Relaxed surfaces of CuGaZn2Te4 (I-42m)

Miller indices refer to the conventional cell with roughly a = 6.0 Å, c = 12.1 Å. A slab's termination, or an adsorbate's site, needn't be the most stable one. Unless it was free, the lattice is the bulk crystal's, which may come from another functional.

A (110) slab (3 Cu, 3 Ga, 12 Te and 6 Zn atoms), relaxed in r2SCAN+rVV10 with the first 8 atoms held:
24
Lattice="7.3856 0 0 -2.444 6.9695 0 0 0 24.9826" pbc="T T F"
Ga 0 0 11.402
Te 0.053 2.633 11.402
Cu 2.471 3.485 11.402
Te 2.474 6.048 11.402
Zn 3.693 0 13.538
Te 3.678 2.629 13.495
Zn -1.222 3.485 13.538
Te -1.237 6.114 13.581
Te -0.078 2.641 6.938
Te 2.423 6.169 6.938
Cu 7.014 0.263 7.703
Ga 2.116 3.736 7.676
Zn -1.166 3.45 9.19
Zn 1.3 6.928 9.19
Te 3.722 2.597 9.343
Te -1.208 6.093 9.256
Te 0.006 2.508 15.656
Ga 2.445 3.503 15.674
Te 2.577 6.134 15.656
Cu -2.302 6.869 15.828
Zn 3.254 0.17 17.246
Zn 5.858 3.843 17.246
Te 3.59 2.691 17.882
Te -1.359 6.2 18.13

A (102) slab (5 Cu, 5 Ga, 20 Te and 10 Zn atoms), relaxed in r2SCAN+rVV10:
40
Lattice="6.0412 0 0 0 17.064 0 0 0 22.8729" pbc="T T F"
Te 1.475 12.794 6.881
Te 1.483 0.009 6.951
Te 1.503 4.211 7.049
Te 1.428 8.531 7.002
Cu 2.608 10.682 7.637
Zn 2.682 6.436 7.748
Zn 2.672 14.874 7.694
Ga 2.698 2.05 7.803
Zn 0.22 12.779 9.137
Ga 0.103 8.591 9.234
Te 4.599 10.704 9.172
Cu 0.236 17.036 9.225
Zn 0.083 4.265 9.298
Te 4.715 14.971 9.283
Te 4.699 2.043 9.409
Te 4.627 6.409 9.402
Zn 3.123 10.696 11.318
Cu 3.063 6.393 11.436
Te 1.616 8.519 11.422
Te 1.587 12.824 11.445
Ga 3.207 14.925 11.436
Te 1.587 17.026 11.428
Te 1.616 4.267 11.451
Zn 3.123 2.09 11.555
Te 4.627 6.378 13.471
Te 4.699 10.744 13.464
Ga 0.103 4.196 13.639
Zn 0.083 8.521 13.575
Cu 0.236 12.814 13.648
Te 4.715 14.88 13.59
Zn 0.22 0.007 13.735
Te 4.599 2.082 13.701
Zn 2.682 6.351 15.125
Ga 2.698 10.737 15.07
Cu 2.608 2.105 15.235
Zn 2.672 14.976 15.179
Te 1.503 8.575 15.824
Te 1.428 4.256 15.871
Te 1.483 12.778 15.922
Te 1.475 17.057 15.992

A (001) slab (3 Cu, 3 Ga, 12 Te and 6 Zn atoms), relaxed in r2SCAN+rVV10:
24
Lattice="6.0412 0 0 0 6.0412 0 0 0 32.3346" pbc="T T F"
Zn 0 3.021 8.515
Te 4.297 1.322 8.567
Te 1.744 4.719 8.567
Cu 0 0 10.024
Ga 3.021 3.021 10.174
Te 1.441 1.477 11.619
Te 4.6 4.564 11.619
Zn 3.021 0 13.129
Zn 0 3.021 13.177
Te 4.492 1.536 14.688
Te 1.549 4.505 14.688
Ga 0 0 16.167
Cu 3.021 3.021 16.167
Te 1.549 1.536 17.647
Te 4.492 4.505 17.647
Zn 3.021 0 19.205
Zn 0 3.021 19.157
Te 4.6 1.477 20.715
Te 1.441 4.564 20.715
Ga 3.021 3.021 22.161
Cu 0 0 22.31
Te 1.744 1.322 23.768
Zn 0 3.021 23.82
Te 4.297 4.719 23.768

A (101) slab (6 Cu, 6 Ga, 24 Te and 12 Zn atoms), relaxed in r2SCAN+rVV10 with the first 22 atoms held:
48
Lattice="7.3856 0 0 -2.444 11.0257 0 0 0 30.4615" pbc="T T F"
Te -0.053 1.646 11.871
Te 2.417 7.158 11.871
Cu 4.915 1.107 12.531
Cu 0 6.62 12.531
Te 3.708 3.27 13.19
Te -1.207 8.783 13.19
Zn 1.222 2.762 13.881
Zn 3.693 8.275 13.881
Te -0.004 5 14.516
Te 2.467 10.513 14.516
Ga 4.915 4.417 15.231
Ga 0 9.93 15.231
Te 1.237 1.134 15.945
Te 3.708 6.647 15.945
Zn 6.137 0.56 16.581
Zn 1.222 6.073 16.581
Te 4.861 2.753 17.271
Te -0.053 8.266 17.271
Cu 2.444 2.215 17.931
Cu 4.915 7.728 17.931
Te 1.237 4.377 18.591
Te 3.708 9.89 18.591
Te 6.159 2.515 7.623
Te 1.408 7.835 7.567
Cu 6.985 0.303 8.074
Zn -0.641 7.266 8.868
Zn 4.033 1.944 8.987
Te 2.452 3.974 8.975
Te 4.981 9.23 9.175
Ga 2.435 8.706 9.733
Ga 0.068 3.277 9.796
Te 6.168 5.466 10.593
Te 1.289 10.978 10.569
Zn 3.604 4.939 11.128
Zn -1.23 10.489 11.189
Zn 6.173 3.803 19.337
Zn 1.237 9.373 19.269
Te 2.41 0.562 19.891
Te 4.829 6.06 19.877
Ga 7.29 0.096 20.649
Ga 2.391 5.362 20.737
Te 1.101 7.64 21.281
Zn 3.632 2.162 21.514
Te 6.209 2.314 21.49
Zn -1.523 7.65 21.575
Cu 2.921 8.768 22.393
Te 2.455 3.964 22.843
Te 5.086 9.689 22.891
